Relaxed structures: amorphous SiO2/HfO2 with an oxide layer of 75% Eu and 25% P

Each slab has the added oxide between SiO2 below and HfO2 above. Learned potentials melted, quenched and relaxed it. DFT then relaxed only its middle, for up to 12 steps.

A slab (Eu6Hf24O110P2Si24), relaxed in r2SCAN:
166
Lattice="10.5 0 0 0 10.5 0 0 0 30" pbc="T T F"
O 1.498 8.148 5.355
O 4.139 8.991 5.484
O 9.318 9.075 5.457
O 6.758 9.815 5.724
O 3.448 6.298 5.775
Si 2.994 7.885 5.958
Si 0.307 8.926 6.146
O 0.81 10.486 6.249
Si 5.265 9.789 6.41
Si 8.231 9.89 6.383
O 5.073 0.924 6.585
O 8.931 0.849 6.774
O 4.364 3.748 6.815
O 0.397 2.699 7.027
Si 3.603 5.219 7.035
Si 0.012 1.104 7.137
Si 4.455 2.186 7.422
O 2.082 4.79 7.466
O 2.952 1.601 7.62
O 2.825 8.132 7.565
O 10.45 8.149 7.564
O 5.263 8.869 7.788
O 8.076 9.159 7.816
Si 1.056 3.74 8.136
O 4.382 6.175 8.143
O 8.307 6.559 8.235
Si 4.171 7.804 8.424
Si 9.045 8.014 8.394
O 0.596 0.721 8.636
O 5.297 2.321 8.821
O 6.665 4.502 8.936
O 10.365 4.466 8.942
Si 2.056 1.378 8.954
O 8.236 2.597 9.323
O 1.812 2.939 9.335
Si 6.637 2.991 9.485
Si 7.581 5.727 9.489
O 9.289 8.303 9.93
Si 9.384 3.612 10.001
O 4.074 8.252 9.96
O 2.825 0.721 10.184
O 6.588 6.618 10.444
O 8.578 4.932 10.546
O 10.141 2.633 11.073
O 6.325 2.843 11.062
Si 9.379 8.848 11.444
O 10.081 10.352 11.386
Si 3.82 8.649 11.513
O 4.859 4.948 11.691
Si 3.07 1.025 11.767
Si 5.76 6.312 11.81
O 2.29 8.363 11.793
Si 10.409 1.301 11.999
O 3.973 2.342 12.13
Si 5.224 3.388 12.11
O 3.991 10.189 12.102
O 10.325 7.754 12.164
O 7.96 8.883 12.16
O 4.945 7.679 12.278
O 1.545 1.277 12.418
Si 1.259 7.745 12.894
O 1.874 6.233 13.041
O 6.756 6.075 13.1
O 9.308 1.513 13.228
O 6.065 3.537 13.516
O 6.923 0.569 13.896
O 8.682 4.448 14.021
Si 7.091 4.733 14.031
Eu 7.031 8.658 14.048
P 8.368 0.937 14.338
O 2.706 3.998 14.27
O 1.176 8.532 14.259
Si 2.021 5.458 14.441
O 8.939 10.088 14.776
O 0.5 5.484 15.091
O 0.163 2.96 15.182
Si 9.832 4.325 15.215
O 8.181 1.902 15.491
Hf 2.082 2.447 15.465
O 6.592 5.007 15.532
O 8.096 7.52 15.496
O 3.886 1.453 15.634
O 2.909 6.215 15.574
Eu 0.22 9.348 16.035
O 1.521 0.642 16.097
Eu 5.983 1.298 16.055
Eu 4.525 5.036 16.527
O 5.337 9.698 16.456
O 9.093 4.659 16.617
Hf 7.709 6.221 16.883
O 2.25 8.74 16.88
O 2.479 3.522 17.037
O 5.665 6.903 17.051
Hf 3.223 10.398 17.066
Eu 1.704 6.714 17.486
O 10.118 7.603 17.545
O 5.58 3.252 17.565
Hf 5.809 8.586 18.176
O 5.198 1.023 18.355
O 10.483 10.11 18.443
O 3.557 5.361 18.535
O 7.582 7.47 18.523
O 7.483 5.002 18.637
O 2.562 1.038 18.664
O 0.663 4.955 18.698
O 7.444 9.898 18.654
Eu 9.244 3.619 18.819
O 4.008 9.304 18.788
P 5.412 2.472 18.862
Hf 2.309 3.548 19.041
Hf 9.164 8.68 18.984
O 9.053 1.637 19.709
O 6.662 2.457 19.719
O 4.178 2.77 19.727
O 0.801 2.581 19.769
O 2.033 7.146 19.856
O 5.51 7.376 19.922
Hf 3.776 0.267 20.129
Hf 0.383 0.673 20.059
Hf 7.26 6.103 20.232
Hf 7.477 0.607 20.296
Hf 3.911 6.221 20.322
Hf 0.442 6.05 20.399
O 9.338 7.252 20.352
O 2.251 4.732 20.797
O 9.147 4.763 20.752
O 5.603 5.013 20.791
O 9.159 9.909 20.766
O 2.047 10.114 20.818
O 5.652 10.234 20.787
O 0.393 0.736 22.408
O 3.878 0.729 22.403
O 7.398 0.731 22.408
O 0.394 5.985 22.403
O 3.894 5.981 22.406
O 7.376 5.984 22.408
O 0.388 3.462 22.606
O 3.887 3.452 22.59
O 7.383 3.458 22.596
O 0.393 8.708 22.595
O 3.891 8.704 22.597
O 7.394 8.708 22.605
Hf 2.141 4.575 22.887
Hf 5.633 4.578 22.891
Hf 9.135 4.573 22.888
Hf 2.142 9.826 22.889
Hf 5.641 9.819 22.887
Hf 9.145 9.827 22.895
Hf 0.389 1.99 23.992
Hf 3.885 1.989 23.984
Hf 7.386 1.992 23.986
Hf 0.393 7.242 23.986
Hf 3.89 7.238 23.99
Hf 7.389 7.237 23.992
O 2.137 0.698 24.364
O 5.635 0.697 24.351
O 9.143 0.699 24.366
O 2.142 3.14 24.415
O 5.633 3.138 24.415
O 9.131 3.139 24.414
O 2.142 5.948 24.358
O 5.635 5.946 24.369
O 9.138 5.948 24.355
O 2.14 8.39 24.416
O 5.64 8.388 24.417
O 9.145 8.388 24.418

A slab (Eu6Hf24O110P2Si24), relaxed in r2SCAN:
166
Lattice="10.5 0 0 0 10.5 0 0 0 30" pbc="T T F"
O 9.98 6.447 5.369
O 8.835 9.25 5.389
O 1.002 4.284 5.715
O 8.344 1.584 5.796
Si 9.176 7.733 6.007
O 3.7 4.014 6.132
O 8.813 4.104 6.11
O 4.013 0.08 6.17
O 2.123 1.965 6.236
Si 10.143 5.045 6.209
O 7.734 7.048 6.199
O 5.351 8.254 6.163
Si 8.335 0.041 6.318
O 6.27 3.27 6.381
Si 2.203 3.553 6.541
Si 7.845 2.907 6.631
O 1.362 9.98 6.594
O 6.756 10.362 6.658
Si 2.582 0.539 6.823
O 5.545 5.747 6.751
Si 5.262 9.753 6.787
Si 5.084 4.227 6.949
Si 6.294 7.138 6.88
O 10.095 8.07 7.304
O 9.394 0.018 7.574
Si 0.196 9.522 7.659
O 10.331 5.324 7.811
O 1.98 3.914 8.129
O 7.871 2.614 8.246
O 2.798 0.661 8.422
O 6.611 7.559 8.428
O 4.989 9.603 8.374
O 4.756 4.007 8.518
Si 0.583 4.335 8.858
O 10.26 2.956 9.031
O 0.914 9.46 9.108
Si 6.001 8.723 9.379
Si 8.757 2.599 9.583
O 3.266 5.891 9.624
Si 2.124 10.43 9.708
O 8.209 6.115 9.846
Si 4.315 4.647 9.903
O 7.372 9.406 9.986
O 8.809 1.147 10.284
O 1.011 4.911 10.322
O 2.951 9.334 10.539
O 8.027 3.611 10.617
O 5.713 5.07 10.61
Si 1.949 6.262 10.573
O 1.954 1.195 10.741
Si 7.357 5.115 10.744
O 0.795 7.347 10.654
O 5.185 8.177 10.689
O 3.542 3.511 10.773
Si 8.002 10.492 11.07
Eu 9.206 7.449 11.27
Si 3.781 8.351 11.499
Si 2.933 2.247 11.559
O 6.706 0.605 11.787
O 2.988 6.873 11.799
O 9.014 9.646 12.019
O 4.174 1.272 12.067
O 7.625 5.69 12.255
Si 5.674 1.363 12.753
O 2.208 2.639 12.925
O 3.783 8.863 13.021
O 6.152 2.827 13.124
O 9.613 7.483 13.604
O 1.06 5.596 13.851
Eu 2.647 0.243 14.023
Eu 7.022 4.572 14.008
O 5.414 0.423 14.079
O 0.49 0.783 14.102
Eu 2.826 7.08 14.189
Hf 9.862 9.695 14.209
Si 10.119 6.147 14.385
O 8.03 10.445 14.531
O 9.117 4.914 14.593
O 1.348 8.801 14.611
O 5.151 5.84 14.653
Eu 1.457 3.391 14.846
Si 6.572 10.448 15.181
O 3.081 1.844 15.541
O 3.056 4.978 15.588
O 6.128 9.005 15.764
P 4.554 5.097 15.873
O 5.244 3.733 16.025
O 0.008 6.697 15.954
O 3.214 8.143 16.206
O 9.916 9.467 16.217
O 6.41 1.114 16.321
Hf 4.603 1.865 16.844
O 0.502 4.34 16.78
Hf 1.175 8.539 16.811
O 4.857 5.954 17.117
Hf 4.939 8.351 17.215
P 0.194 5.733 17.251
O 1.733 10.389 17.326
O 4.798 10.319 17.811
O 1.383 6.547 17.865
Eu 9.444 0.035 18.136
O 9.54 5.962 18.182
O 2.98 1.991 18.395
O 6.428 7.525 18.528
O 5.322 2.438 18.627
Si 1.965 0.742 18.688
O 0.162 8.656 18.677
O 7.779 1.718 18.933
O 3.885 7.691 18.874
O 0.497 1.429 19.042
Hf 6.144 0.503 19.191
Hf 5.198 5.96 19.245
O 7.745 9.715 19.228
O 6.74 4.801 19.681
O 3.791 4.663 19.754
Hf 0.273 6.946 19.854
O 2.601 10.3 19.851
O 0.508 4.922 20.05
Hf 3.894 2.834 20.157
Hf 7.309 3.073 20.312
Hf 7.176 8.172 20.323
Hf 0.398 3.077 20.443
Hf 3.58 8.724 20.49
O 5.508 9.618 20.48
O 8.981 7.289 20.787
O 5.685 1.92 20.893
O 2.138 2.26 20.928
O 9.104 2.446 20.949
O 5.498 7.067 20.927
O 2.009 7.418 20.863
O 0.315 3.253 22.531
O 3.813 3.252 22.535
O 7.318 3.256 22.537
O 0.32 8.502 22.544
O 3.829 8.506 22.542
O 7.324 8.507 22.547
O 0.32 0.729 22.726
O 3.82 0.73 22.732
O 7.32 0.733 22.738
O 0.32 5.982 22.73
O 3.82 5.982 22.73
O 7.319 5.983 22.737
Hf 2.069 1.847 23.016
Hf 5.569 1.848 23.023
Hf 9.071 1.848 23.02
Hf 2.07 7.098 23.025
Hf 5.571 7.099 23.029
Hf 9.071 7.101 23.03
Hf 0.317 4.511 24.114
Hf 3.816 4.512 24.116
Hf 7.318 4.513 24.121
Hf 0.322 9.766 24.122
Hf 3.821 9.764 24.124
Hf 7.321 9.765 24.128
O 2.068 0.415 24.547
O 9.075 0.416 24.549
O 2.066 3.223 24.485
O 5.567 3.222 24.49
O 9.069 3.224 24.488
O 2.068 5.662 24.545
O 9.07 5.663 24.55
O 2.073 8.473 24.494
O 5.572 8.475 24.498
O 9.072 8.474 24.502
O 5.568 0.415 24.552
O 5.565 5.662 24.552

A slab (Eu6Hf24O110P2Si24), relaxed in r2SCAN:
166
Lattice="10.5 0 0 0 10.5 0 0 0 30" pbc="T T F"
O 6.786 10.088 5.493
O 1.712 0.873 5.622
O 9.535 0.22 5.698
O 4.285 0.281 5.686
O 4.627 8.132 5.753
O 3.583 2.873 6.045
O 4.343 5.45 6
O 7.779 2.079 6.053
O 2.183 6.984 6.068
Si 5.308 9.598 6.104
Si 8.001 0.454 6.231
Si 3.167 1.306 6.254
Si 0.483 0.132 6.433
O 9.868 6.897 6.377
Si 3.774 6.914 6.464
O 8.024 4.979 6.644
O 0.832 9.074 6.707
Si 4.42 4.039 6.828
Si 0.841 7.464 6.856
Si 7.532 3.424 6.976
O 5.934 3.531 7.035
Si 8.569 6.41 7.267
O 7.524 7.674 7.509
O 5.565 9.463 7.701
O 7.997 10.326 7.76
O 0.487 0.898 7.88
O 3.092 1.121 7.859
O 3.866 6.94 8.109
O 8.294 2.97 8.328
O 3.903 4.361 8.342
Si 7.041 9.083 8.262
O 1.005 6.893 8.38
Si 1.804 0.98 8.825
O 9.058 6.115 8.777
Si 3.947 5.738 9.215
Si 10.299 6.874 9.487
O 1.731 2.443 9.621
O 6.79 9.051 9.833
O 1.898 10.22 9.784
Si 8.085 2.784 9.927
O 9.952 8.396 9.943
O 6.521 2.616 10.188
O 5.196 6.072 10.213
O 2.837 5.005 10.278
O 4.127 2.411 10.406
O 4.014 8.955 10.415
Si 2.794 3.324 10.505
O 8.734 1.502 10.662
O 8.615 4.06 10.725
O 10.407 5.985 10.871
Si 5.548 9.273 10.87
O 7.685 6.441 11.092
Si 2.627 9.537 11.065
Si 5.462 1.981 11.21
O 5.609 0.325 11.376
Si 8.907 5.433 11.455
Si 6.105 6.492 11.521
O 1.509 8.365 11.531
Si 10.387 8.892 11.455
O 10.414 10.472 11.663
O 5.832 8.063 11.912
Si 9.656 1.365 11.989
O 0.092 2.694 11.982
O 2.55 3.23 12.119
O 2.883 10.457 12.309
O 9.638 8.08 12.595
O 5.465 2.478 12.745
O 6.036 5.685 12.909
Si 1.239 3.078 13.043
O 9.169 5.43 13.037
Eu 0.726 6.546 13.232
O 9.111 1.314 13.512
Eu 4.047 1.017 13.8
O 1.125 4.452 13.892
O 1.33 1.93 14.194
Eu 7.805 6.935 14.194
O 6.39 8.591 14.479
Eu 5.444 4.159 14.627
O 0.477 9.746 14.823
O 3.828 2.717 15.018
O 1.84 7.696 15.001
Hf 10.189 1.013 15.175
O 9.923 7.446 15.155
O 3.745 5.409 15.328
O 5.323 0.158 15.397
P 0.565 8.391 15.556
P 5.664 9.209 15.64
O 6.917 5.652 15.75
Eu 2.142 3.657 15.904
O 4.396 8.44 15.99
O 8.624 0.293 16.113
Hf 3.252 6.843 16.531
O 0.506 2.054 16.782
O 5.781 3.402 16.9
O 1.568 5.629 16.866
O 6.65 9.109 16.857
O 0.675 8.682 17.019
Si 7.86 10.095 17.33
Hf 6.448 5.359 17.68
O 4.666 6.31 17.86
O 7.247 0.719 18.347
O 2.453 3.575 18.375
O 8.874 9.358 18.351
O 7.769 3.834 18.462
O 7.409 6.818 18.546
O 2.418 7.393 18.514
Hf 6.212 2.484 18.57
O 1.806 0.2 18.733
Hf 0.981 2.097 18.768
Hf 1.317 5.548 18.812
Hf 0.908 8.806 19.077
O 0.08 4.023 19.306
O 10.422 6.906 19.253
O 5.358 4.259 19.448
O 4.541 1.791 19.496
O 4.687 9.41 19.464
O 9.815 1.64 19.694
Eu 4.197 7.387 19.918
Hf 8.581 7.362 20.01
Hf 8.535 0.088 20.09
Hf 3.412 0.166 20.075
Hf 3.62 3.592 20.081
Hf 8.792 3.62 20.121
O 2.565 5.375 20.436
O 10.029 9.189 20.436
O 2.215 2.046 20.571
O 7.449 2.034 20.554
O 2.307 8.94 20.598
O 7.414 8.943 20.631
O 8.034 5.454 20.656
O 3.524 0.208 22.213
O 8.774 0.206 22.211
O 3.524 3.711 22.214
O 8.775 3.707 22.21
O 3.525 7.21 22.212
O 8.774 7.206 22.211
O 0.996 0.209 22.408
O 6.245 0.207 22.406
O 0.996 3.707 22.409
O 6.247 3.707 22.408
O 0.997 7.209 22.408
O 6.245 7.207 22.406
Hf 2.109 1.959 22.697
Hf 7.359 1.957 22.693
Hf 2.109 5.46 22.697
Hf 7.36 5.457 22.693
Hf 2.11 8.959 22.696
Hf 7.359 8.958 22.693
Hf 4.773 0.206 23.798
Hf 10.023 0.206 23.797
Hf 4.774 3.707 23.798
Hf 10.022 3.707 23.797
Hf 4.773 7.207 23.797
Hf 10.021 7.206 23.796
O 0.667 1.957 24.221
O 3.475 1.96 24.171
O 5.918 1.957 24.219
O 8.725 1.96 24.168
O 0.666 5.457 24.219
O 3.475 5.464 24.172
O 5.918 5.456 24.219
O 8.725 5.459 24.169
O 0.667 8.958 24.221
O 3.476 8.96 24.172
O 5.918 8.956 24.216
O 8.725 8.958 24.168

A slab (Eu6Hf24O110P2Si24), relaxed in r2SCAN:
166
Lattice="10.5 0 0 0 10.5 0 0 0 29" pbc="T T F"
O 10.209 9.089 5.038
O 7.659 10.104 5.028
O 9.969 1.146 5.125
O 5.818 1.536 5.143
O 5.078 9.391 5.103
O 4.571 6.675 5.219
O 2.568 8.235 5.238
O 1.618 2.688 5.388
Si 6.171 0 5.604
O 4.926 4.071 5.589
O 2.42 5.132 5.629
Si 9.177 10.267 5.558
Si 4.148 8.184 5.692
O 7.561 3.459 5.777
Si 1.2 8.951 5.752
O 1.77 10.483 5.764
Si 0.911 1.338 5.894
Si 6.017 2.934 5.982
Si 4.015 5.354 6.007
Si 1.333 4.062 6.223
O 10.188 4.301 6.229
O 8.159 7.586 6.62
Si 8.727 3.839 6.867
O 0.701 8.116 7.056
O 6.209 0.022 7.234
O 9.097 10.41 7.198
O 4.386 8.223 7.315
O 0.667 1.459 7.494
O 5.759 2.565 7.553
O 4.184 5.686 7.616
Si 7.596 6.573 7.594
O 1.819 3.884 7.744
O 8.077 5.046 7.728
O 8.884 2.545 7.84
Si 9.695 1.157 8.084
Si 5.887 1.155 8.344
Si 4.749 7.035 8.375
O 6.361 6.863 8.585
Si 0.97 7.788 8.591
O 4.438 0.292 8.894
O 1.558 6.281 8.866
O 2.132 8.969 8.908
Si 1.879 4.682 9.154
Si 3.586 9.462 9.486
O 6.814 1.082 9.62
O 9.641 0.894 9.653
O 4.304 7.923 9.691
O 10.272 8.093 9.657
O 3.356 4.466 9.868
O 0.732 4.027 10.062
O 5.72 3.074 10.755
Si 4.178 3.63 11.003
O 3.262 10.046 10.984
Si 6.472 1.651 11.107
Si 9.445 1.044 11.25
O 3.298 2.296 11.293
Si 10.119 8.34 11.275
Si 0.196 3.88 11.607
O 9.202 4.608 11.572
O 8.899 7.325 11.727
O 9.829 9.968 11.691
O 7.946 1.5 11.751
O 10.441 2.222 11.808
Si 3.683 0.83 11.883
O 5.363 0.818 12.002
O 0.942 8.07 12.143
O 4.406 4.656 12.233
Si 8.548 5.854 12.373
O 6.937 5.654 12.53
O 1.211 4.642 12.577
Si 5.504 5.341 13.242
O 3.024 0.59 13.322
Eu 2.178 6.513 13.465
O 4.663 6.647 13.738
O 9.293 5.733 13.833
Eu 0.851 9.859 13.8
O 9.106 0.17 14.27
O 2.668 8.692 14.373
O 5.594 4.51 14.646
O 0.397 7.475 14.697
Eu 4.575 9.963 14.684
P 9.604 6.696 15.021
O 6.832 9.659 15.022
O 7.084 1.588 15.089
O 8.446 7.655 15.083
P 7.918 0.33 15.195
O 2.675 6.354 15.681
Hf 4.721 6.079 15.856
O 1.036 9.904 16.074
O 9.838 5.813 16.227
O 4.491 8.227 16.206
O 4.317 0.818 16.393
O 9.876 2.383 16.433
Hf 2.372 8.241 16.386
Eu 5.566 2.795 16.469
Hf 7.16 8.261 16.628
O 8.465 10.469 16.627
O 6.457 6.47 16.711
O 4.216 4.625 17.085
Hf 10.424 0.648 17.199
O 8.819 7.912 17.697
O 1.741 1.507 17.946
O 7.267 2.463 17.916
Hf 9.116 3.382 17.91
O 1.351 7.241 17.906
O 2.958 9.216 18.196
Hf 3.601 0.707 18.285
Hf 10.029 6.341 18.266
O 8.285 5.23 18.426
O 6.652 8.965 18.417
O 0.342 4.49 18.549
O 4.745 2.375 18.576
O 10.275 9.907 18.83
Eu 2.877 5.306 18.881
O 9.81 1.96 19.058
O 4.96 6.166 19.255
Hf 8.493 8.938 19.441
Hf 1.337 8.752 19.613
O 4.947 0.176 19.701
Hf 6.38 1.742 19.659
Hf 6.727 5.477 19.674
Hf 1.139 2.13 19.771
O 10.135 7.585 19.879
Eu 4.967 8.464 19.865
O 7.706 0.214 20.184
O 2.138 0.276 20.168
O 2.418 3.572 20.176
O 7.202 3.595 20.247
O 2.67 7.344 20.217
O 7.448 7.257 20.235
O 1.029 1.934 21.823
O 6.28 1.936 21.827
O 1.034 5.437 21.826
O 6.283 5.434 21.826
O 1.032 8.938 21.826
O 6.283 8.937 21.828
O 3.558 1.936 22.025
O 8.808 1.934 22.023
O 3.562 5.434 22.024
O 8.811 5.435 22.021
O 3.561 8.936 22.024
O 8.809 8.935 22.03
Hf 2.447 0.184 22.309
Hf 7.697 0.185 22.312
Hf 2.447 3.685 22.31
Hf 7.697 3.685 22.31
Hf 2.449 7.185 22.31
Hf 7.698 7.184 22.311
Hf 5.032 1.935 23.414
Hf 10.284 1.934 23.41
Hf 5.035 5.433 23.413
Hf 10.284 5.434 23.411
Hf 5.035 8.935 23.413
Hf 10.287 8.934 23.414
O 1.082 0.186 23.783
O 3.889 0.185 23.836
O 6.331 0.186 23.785
O 9.141 0.187 23.838
O 1.079 3.684 23.781
O 3.888 3.685 23.839
O 6.33 3.684 23.783
O 9.139 3.685 23.834
O 1.081 7.186 23.782
O 3.891 7.186 23.835
O 6.331 7.183 23.784
O 9.14 7.182 23.837

A slab (Eu6Hf24O110P2Si24), relaxed in r2SCAN:
166
Lattice="10.5 0 0 0 10.5 0 0 0 30" pbc="T T F"
O 7.376 3.233 5.224
O 6.539 0.26 5.632
Si 7.037 1.801 6.009
O 9.09 5.178 6.124
O 6.461 5.6 6.178
Si 7.638 4.477 6.265
O 8.537 1.467 6.537
O 4.227 7.091 6.638
O 10.352 9.984 6.593
O 5.668 2.308 6.749
O 6.605 8.215 6.696
O 0.634 2.072 6.817
Si 6.073 9.755 6.848
O 10.481 7.232 6.852
Si 5.798 6.813 7.007
O 4.453 9.65 6.985
Si 9.944 0.983 7.123
O 2.06 8.692 7.119
O 3.15 3.108 7.214
O 0.946 4.693 7.226
Si 10.15 5.696 7.249
Si 0.469 8.68 7.369
Si 3.575 8.362 7.455
Si 1.544 3.213 7.555
O 7.687 3.846 7.763
Si 4.573 2.698 7.875
O 6.627 10.364 8.264
O 5.784 6.479 8.614
O 9.738 0.863 8.724
O 9.519 5.755 8.742
O 4.537 1.378 8.831
O 5.279 3.87 8.789
O 3.736 7.984 9.044
O 0.088 8.867 8.951
O 1.504 2.949 9.143
Si 6.876 3.673 9.147
Si 5.978 0.838 9.396
O 7.013 2.093 9.557
Si 10.227 7.185 9.681
Si 4.851 7.085 9.766
Si 9.608 1.37 10.244
O 9.605 3.038 10.198
O 1.131 6.52 10.276
O 7.209 4.601 10.407
Si 0.726 2.954 10.52
O 4.184 5.91 10.638
O 5.692 0.229 10.843
O 5.689 8.021 10.753
O 9.255 7.485 10.927
O 0.61 1.382 10.998
O 8.562 0.801 11.336
O 1.304 4.07 11.481
Si 1.324 5.676 11.69
Si 7.072 4.496 12.021
Si 4.337 5.68 12.241
Si 5.363 0.405 12.412
O 5.464 4.491 12.399
Si 5.896 8.12 12.358
Si 8.754 7.121 12.463
O 7.773 3.15 12.569
O 7.974 5.695 12.619
O 2.717 5.765 12.64
O 0.133 6.169 12.645
O 7.473 8.175 12.558
O 4.101 1.385 12.665
Si 8.091 1.559 12.716
O 5.058 6.899 13.015
O 5.155 9.408 13.008
O 6.694 0.915 13.184
O 9.184 1.489 13.888
O 9.389 7.697 13.921
Si 3.636 1.712 14.211
O 2.009 1.865 14.39
O 4.003 3.25 14.694
O 1.566 8.805 14.663
Eu 0.993 6.447 14.765
Eu 0.364 0.414 15.016
O 4.352 0.662 15.158
O 0.394 4.332 15.188
Eu 8.975 3.257 15.395
O 7.303 8.101 15.402
P 8.791 8.07 15.366
Hf 2.203 3.593 15.727
O 7.168 4.191 15.725
O 9.406 9.39 15.741
O 2.779 5.448 15.831
O 3.613 8.462 16.143
P 2.146 8.882 16.102
O 9.521 6.912 16.15
Eu 5.653 9.686 16.161
Eu 5.468 3.282 16.508
O 1.872 10.263 16.619
O 10.211 1.833 16.733
O 6.633 1.286 16.757
O 1.397 7.768 16.924
O 3.029 2.654 17.255
O 5.664 8.015 17.712
Eu 3.521 6.758 17.802
O 5.184 5.062 18.03
Hf 10.169 6.813 18.197
O 1.295 5.513 18.338
O 8.655 5.391 18.398
O 8.431 7.864 18.413
O 4.948 10.483 18.442
O 8.519 0.038 18.479
Hf 6.753 1.151 18.733
Hf 10.037 1.41 18.685
Hf 6.743 6.702 18.736
Hf 3.422 1.471 18.837
O 1.49 0.751 18.881
O 5.336 2.592 19.037
O 8.186 2.531 19.075
O 3.008 8.47 19.29
O 0.073 8.259 19.576
O 0.011 3.084 19.677
O 4.919 6.859 19.71
O 3.065 3.081 19.936
Hf 4.821 4.432 19.943
Hf 8.704 4.222 19.988
Hf 1.495 4.422 20.006
Hf 4.973 8.946 19.966
Hf 8.573 9.191 19.966
Hf 1.552 9.584 20.042
O 6.881 8.075 20.278
O 6.803 5.076 20.368
O 3.362 0.142 20.537
O 6.756 0.061 20.467
O 10.15 0.139 20.499
O 3.154 5.459 20.531
O 10.25 5.5 20.528
O 1.504 4.178 22.128
O 4.998 4.179 22.127
O 8.501 4.183 22.122
O 1.499 9.429 22.125
O 5.007 9.43 22.123
O 8.498 9.431 22.125
O 1.5 1.454 22.325
O 5.004 1.454 22.319
O 8.502 1.459 22.31
O 1.504 6.704 22.32
O 5.002 6.706 22.317
O 8.501 6.707 22.318
Hf 3.251 0.342 22.608
Hf 6.754 0.339 22.608
Hf 10.249 0.341 22.609
Hf 3.252 5.589 22.613
Hf 6.75 5.591 22.608
Hf 10.251 5.593 22.608
Hf 1.501 2.927 23.712
Hf 5.003 2.924 23.71
Hf 8.501 2.925 23.704
Hf 1.502 8.175 23.708
Hf 5.003 8.175 23.708
Hf 8.501 8.176 23.709
O 3.253 1.776 24.136
O 6.756 1.774 24.133
O 10.247 1.778 24.135
O 3.251 4.217 24.087
O 6.75 4.216 24.078
O 10.25 4.219 24.079
O 3.253 7.028 24.136
O 6.75 7.025 24.135
O 10.251 7.027 24.134
O 3.252 9.468 24.077
O 6.751 9.468 24.083
O 10.246 9.469 24.081
